Relaxed point defects in MgWO4 (P2/c)

Each is one defect in a periodic cell, named by the atoms that it adds and removes. Nearby atoms may have rearranged, and its site needn't be the most stable one. Unless it was free, the lattice is the bulk crystal's, which may come from another functional.

One O vacancy (Mg16O63W16), relaxed in r2SCAN+U:
95
Lattice="9.3714 -5.6801 -0.0066 -18.7428 0 0.0131 0.0929 5.6801 -9.8597" pbc="T T T"
O -12.652 2.247 -9.527
O -3.261 2.229 -9.524
O 1.407 2.234 -9.543
O -8.153 4.906 -9.403
O -3.461 4.993 -9.366
O -17.531 5.013 -9.322
O -12.828 4.989 -9.345
W -6.898 3.859 -8.675
Mg -4.592 0.967 -8.582
Mg 0.078 0.956 -8.622
Mg 4.752 0.981 -8.626
W -16.326 3.882 -8.598
W -11.635 3.878 -8.605
W -2.297 3.859 -8.619
Mg -9.403 0.858 -8.544
O -5.755 -0.707 -7.854
O -1.06 -0.698 -7.875
O 3.648 -0.709 -7.901
O 8.281 -0.735 -7.847
O -10.644 2.223 -7.694
O -5.973 2.222 -7.733
O -1.269 2.214 -7.689
O 3.41 2.237 -7.708
O -8 3.409 -7.155
O -17.364 3.447 -7.064
O -3.314 3.441 -7.073
O -12.66 3.458 -7.057
O -12.87 0.706 -6.888
O -8.193 0.696 -6.903
O -3.484 0.693 -6.873
O 1.206 0.688 -6.909
Mg 0.075 -0.978 -6.167
Mg 4.733 -0.957 -6.157
W -7.004 1.82 -6.165
Mg -9.321 -0.988 -6.121
Mg -4.637 -0.964 -6.137
W -11.676 1.811 -6.137
W -2.277 1.801 -6.139
W 2.384 1.814 -6.149
O -10.475 0.702 -5.407
O -5.786 0.729 -5.432
O -1.085 0.698 -5.393
O 3.592 0.709 -5.418
O 3.373 -2.204 -5.255
O -5.987 -2.214 -5.243
O -1.284 -2.221 -5.235
O 8.068 -2.228 -5.237
O -17.38 2.235 -4.599
O -12.691 2.242 -4.595
O -3.322 2.24 -4.595
O -8.022 2.251 -4.622
O -12.9 -0.684 -4.417
O -8.206 -0.687 -4.429
O -3.507 -0.687 -4.424
O 1.168 -0.68 -4.424
W -11.708 -1.796 -3.677
W -6.986 -1.777 -3.667
W -2.302 -1.788 -3.687
W 2.374 -1.784 -3.689
Mg -14.045 1.002 -3.675
Mg -9.341 0.966 -3.695
Mg -4.668 0.993 -3.699
Mg 0.041 0.988 -3.657
O -5.804 -0.628 -2.961
O -10.501 -0.69 -2.946
O -1.111 -0.684 -2.934
O 3.555 -0.663 -2.936
O -1.309 -3.449 -2.776
O 3.365 -3.422 -2.785
O 8.05 -3.438 -2.764
O -5.951 -3.349 -2.796
O -12.721 -2.21 -2.121
O -8.018 -2.203 -2.144
O -3.322 -2.213 -2.138
O 1.341 -2.207 -2.145
O -8.228 0.717 -1.967
O -3.54 0.718 -1.97
O -12.922 0.721 -1.944
O -17.644 0.763 -1.872
Mg -4.662 -0.931 -1.257
W -6.952 -3.877 -1.226
W -2.326 -3.865 -1.226
W 2.338 -3.857 -1.232
W 7.03 -3.863 -1.223
Mg -9.368 -0.977 -1.244
Mg -14.062 -0.942 -1.195
Mg 0.014 -0.939 -1.211
O -1.136 -4.982 -0.487
O 3.54 -4.962 -0.491
O 8.209 -4.975 -0.451
O -5.838 -4.975 -0.368
O -10.692 -2.235 -0.288
O -5.958 -2.211 -0.343
O -1.334 -2.226 -0.301
O 3.336 -2.211 -0.308
